Relaxed surfaces of Ba3Cu4Si2 (Cmmm)

Miller indices refer to the conventional cell with roughly a = 7.4 Å, b = 12.8 Å, c = 4.7 Å. A slab's termination, or an adsorbate's site, needn't be the most stable one. Unless it was free, the lattice is the bulk crystal's, which may come from another functional.

A (131) slab (12 Ba, 16 Cu and 8 Si atoms), relaxed in r2SCAN:
36
Lattice="8.7343 0 0 0.3965 8.8266 0 0 0 25.7384" pbc="T T F"
Si 2.813 0.267 8.16
Ba 8.25 0.717 8.323
Cu 5.885 3.022 8.392
Ba 2.511 3.593 8.377
Cu 8.959 6.084 8.371
Ba 5.535 6.563 8.428
Si 4.865 0.999 8.887
Cu 2.335 7.094 8.975
Cu 7.953 4.019 9.128
Si 0.372 2.86 10.817
Cu 6.373 8.785 10.763
Cu 3.318 5.746 10.867
Ba 5.654 3.404 11.441
Ba 2.617 0.395 11.53
Ba 8.718 6.327 11.478
Cu 8.048 0.935 11.764
Si 2.319 3.801 11.822
Cu 5.441 6.693 11.945
Cu 3.293 2.745 13.793
Si 6.415 5.637 13.917
Cu 0.687 8.503 13.975
Ba 5.72 0.217 14.209
Ba 8.751 3.111 14.26
Ba 3.081 6.034 14.297
Cu 5.417 3.692 14.871
Si 8.362 6.578 14.921
Cu 2.361 0.653 14.976
Cu 0.781 5.419 16.611
Cu 6.399 2.344 16.764
Si 3.869 8.44 16.852
Ba 3.199 2.875 17.311
Cu 2.85 6.416 17.346
Cu 8.509 3.354 17.367
Ba 6.224 5.845 17.362
Ba 0.484 8.721 17.416
Si 5.525 0.344 17.579

A (201) slab (12 Ba, 16 Cu and 8 Si atoms), relaxed in r2SCAN:
36
Lattice="8.8355 0 0 -0.5931 8.8155 0 0 0 25.5264" pbc="T T F"
Si 0.354 0.378 8.122
Ba 8.287 5.805 8.221
Ba 5.236 8.658 8.221
Ba 2.634 2.818 8.379
Cu 6.114 3.377 8.402
Cu 2.959 6.327 8.402
Si 4.978 5.324 8.794
Cu 8.169 2.266 8.886
Cu 1.712 8.302 8.886
Si 5.939 6.352 10.704
Cu 3.4 0.612 10.806
Cu 0.382 3.433 10.806
Ba 5.697 2.923 11.394
Ba 2.534 5.881 11.394
Ba 8.197 8.767 11.411
Cu 7.936 5.422 11.636
Cu 4.877 8.282 11.636
Si 2.323 2.485 11.794
Si 3.302 3.532 13.732
Cu 6.525 0.594 13.891
Cu 0.155 6.55 13.891
Ba 3.092 0.136 14.133
Ba -0.072 3.094 14.133
Ba 5.671 6.065 14.115
Cu 5.243 2.583 14.72
Cu 2.226 5.405 14.72
Si 7.929 8.48 14.823
Cu 6.292 3.751 16.64
Cu 3.32 6.53 16.64
Si 0.647 0.692 16.732
Cu 8.347 2.64 17.125
Ba 2.991 3.199 17.147
Cu 2.074 8.505 17.125
Ba 6.174 0.211 17.305
Ba -0.203 6.174 17.305
Si 5.272 5.638 17.405

A (111) slab (9 Ba, 12 Cu and 6 Si atoms), relaxed in r2SCAN with the first 12 atoms held:
27
Lattice="7.4125 0 0 -3.5863 7.9641 0 0 0 26.6556" pbc="T T F"
Cu 1.178 3.148 11.089
Si -1.209 3.157 11.083
Ba 0.087 6.28 11.733
Cu 4.982 1.523 12.32
Cu 2.431 1.38 12.428
Ba 3.739 4.587 13.015
Si -2.378 7.71 13.666
Cu 2.648 7.719 13.659
Ba 0 2.903 14.291
Si -1.209 6.06 14.916
Cu 1.178 6.051 14.922
Ba 3.673 1.219 15.566
Ba 0.095 3.854 8.052
Cu -1.147 6.539 8.899
Cu 1.248 6.591 8.863
Ba 3.708 1.837 9.341
Si 4.959 4.829 9.789
Cu 2.631 4.855 9.861
Ba 0.002 0.016 10.541
Cu 4.902 4.542 16.234
Cu 2.368 4.423 16.37
Ba 3.768 7.496 16.877
Cu -1.209 2.763 17.402
Si 1.198 2.742 17.631
Cu 3.788 3.087 17.894
Ba -0.251 5.645 18.171
Si 2.52 1.163 18.57

A (010) slab (6 Ba, 8 Cu and 4 Si atoms), relaxed in r2SCAN:
18
Lattice="4.8084 0 0 0 7.2916 0 0 0 26.5723" pbc="T T F"
Ba 0 0 7.864
Cu 2.404 2.462 8.164
Cu 2.404 4.83 8.164
Ba 0 3.646 9.978
Si 2.404 1.172 10.06
Si 2.404 6.12 10.06
Cu 2.404 2.363 12.148
Cu 2.404 4.928 12.148
Ba 0 0 12.23
Ba 0 3.646 14.342
Cu 2.404 1.282 14.424
Cu 2.404 6.009 14.424
Si 2.404 2.474 16.512
Si 2.404 4.817 16.512
Ba 0 0 16.594
Cu 2.404 1.184 18.408
Cu 2.404 6.108 18.408
Ba 0 3.646 18.708
